Relaxed surfaces of Fe2Ga (Pnma)

Miller indices refer to the conventional cell with roughly a = 5.2 Å, b = 3.8 Å, c = 7.6 Å. A slab's termination, or an adsorbate's site, needn't be the most stable one. Unless it was free, the lattice is the bulk crystal's, which may come from another functional.

A (210) slab with N added as an adsorbate (32 Fe, 16 Ga and 1 N atoms, net moment 74.1 μB), relaxed in RPBE with the first 24 atoms held:
49
Lattice="7.714 0 0 0 9.2611 0 0 0 20.9516" pbc="T T F"
Ga 3.181 2.704 5.627
Ga 0.676 7.335 5.627
Ga 4.619 0.153 5.821
Ga 6.952 4.784 5.821
Fe 2.001 0.34 5.996
Fe 1.856 4.971 5.996
Fe 0.649 2.64 6.053
Fe 3.208 7.27 6.053
Fe 7.145 0.23 6.207
Fe 5.795 2.466 6.187
Fe 4.426 4.861 6.207
Fe 5.776 7.096 6.187
Fe 3.266 1.088 8.01
Fe 2 3.455 8.024
Fe 0.591 5.719 8.01
Fe 1.857 8.086 8.024
Ga 0.739 1.166 8.118
Fe 7.088 3.352 8.142
Ga 3.118 5.796 8.118
Fe 4.483 7.983 8.142
Fe 5.786 0.96 8.23
Fe 5.785 5.591 8.23
Ga 4.554 3.276 8.304
Ga 7.017 7.906 8.304
Fe 1.936 1.976 10.215
Ga 0.714 4.301 10.156
Ga 3.168 8.913 10.158
Ga 6.982 1.808 10.326
Fe 3.252 4.227 10.334
Fe 1.939 6.606 10.271
Fe 0.628 8.876 10.279
Fe 4.462 1.841 10.411
Fe 5.85 4.137 10.42
Ga 4.591 6.431 10.36
Fe 7.135 6.486 10.402
Fe 5.732 8.771 10.397
Fe 1.913 0.451 12.264
Fe 0.586 2.707 12.252
Fe 7.05 0.351 12.391
Fe 5.706 2.631 12.436
Fe 1.877 5.056 12.363
Fe 3.269 7.337 12.366
Fe 5.863 7.271 12.421
Fe 4.481 4.986 12.473
Ga 3.114 2.728 12.572
Ga 0.68 7.467 12.575
Ga 4.531 0.253 12.806
Ga 7.021 4.873 12.816
N 3.153 5.849 13.356

A (210) slab with N added as an adsorbate (32 Fe, 16 Ga and 1 N atoms, net moment 72.8 μB), relaxed in RPBE with the first 24 atoms held:
49
Lattice="7.714 0 0 0 9.2611 0 0 0 20.9516" pbc="T T F"
Ga 3.181 2.704 5.627
Ga 0.676 7.335 5.627
Ga 4.619 0.153 5.821
Ga 6.952 4.784 5.821
Fe 2.001 0.34 5.996
Fe 1.856 4.971 5.996
Fe 0.649 2.64 6.053
Fe 3.208 7.27 6.053
Fe 7.145 0.23 6.207
Fe 5.795 2.466 6.187
Fe 4.426 4.861 6.207
Fe 5.776 7.096 6.187
Fe 3.266 1.088 8.01
Fe 2 3.455 8.024
Fe 0.591 5.719 8.01
Fe 1.857 8.086 8.024
Ga 0.739 1.166 8.118
Fe 7.088 3.352 8.142
Ga 3.118 5.796 8.118
Fe 4.483 7.983 8.142
Fe 5.786 0.96 8.23
Fe 5.785 5.591 8.23
Ga 4.554 3.276 8.304
Ga 7.017 7.906 8.304
Ga 0.701 4.303 10.132
Fe 1.96 1.992 10.208
Fe 1.916 6.631 10.227
Ga 3.175 8.925 10.155
Ga 7 1.794 10.333
Fe 3.242 4.225 10.297
Fe 0.647 8.878 10.296
Fe 4.482 1.849 10.41
Fe 5.838 4.124 10.411
Ga 4.578 6.418 10.352
Fe 5.739 8.744 10.43
Fe 7.109 6.502 10.458
Fe 0.627 2.694 12.245
Fe 1.947 5.093 12.247
Fe 1.928 0.47 12.275
Fe 3.259 7.386 12.317
Fe 7.075 0.314 12.403
Fe 5.742 2.615 12.438
Fe 4.539 4.938 12.444
Fe 5.874 7.258 12.523
Ga 3.138 2.799 12.608
Ga 0.751 7.428 12.623
Ga 7.105 4.848 12.74
Ga 4.535 0.318 12.77
N 4.442 6.482 13.295

A (210) slab (32 Fe and 16 Ga atoms, net moment 75.3 μB), relaxed in RPBE with the first 24 atoms held:
48
Lattice="7.714 0 0 0 9.2611 0 0 0 20.9516" pbc="T T F"
Ga 3.181 2.704 5.627
Ga 0.676 7.335 5.627
Ga 4.619 0.153 5.821
Ga 6.952 4.784 5.821
Fe 2.001 0.34 5.996
Fe 1.856 4.971 5.996
Fe 0.649 2.64 6.053
Fe 3.208 7.27 6.053
Fe 7.145 0.23 6.207
Fe 5.795 2.466 6.187
Fe 4.426 4.861 6.207
Fe 5.776 7.096 6.187
Fe 3.266 1.088 8.01
Fe 2 3.455 8.024
Fe 0.591 5.719 8.01
Fe 1.857 8.086 8.024
Ga 0.739 1.166 8.118
Fe 7.088 3.352 8.142
Ga 3.118 5.796 8.118
Fe 4.483 7.983 8.142
Fe 5.786 0.96 8.23
Fe 5.785 5.591 8.23
Ga 4.554 3.276 8.304
Ga 7.017 7.906 8.304
Ga 0.7 4.305 10.145
Ga 3.155 8.935 10.145
Fe 1.921 1.987 10.226
Fe 1.934 6.617 10.224
Ga 6.971 1.786 10.335
Fe 3.232 4.225 10.313
Ga 4.598 6.416 10.335
Fe 0.623 8.857 10.314
Fe 4.441 1.863 10.436
Fe 5.859 4.132 10.425
Fe 7.126 6.494 10.437
Fe 5.71 8.762 10.426
Fe 0.569 2.724 12.246
Fe 3.288 7.355 12.246
Fe 1.924 0.485 12.269
Fe 1.934 5.116 12.268
Fe 7.069 0.314 12.398
Fe 4.502 4.942 12.396
Fe 5.712 2.612 12.451
Fe 5.858 7.243 12.451
Ga 3.094 2.796 12.637
Ga 0.762 7.428 12.638
Ga 4.534 0.249 12.828
Ga 7.037 4.879 12.828
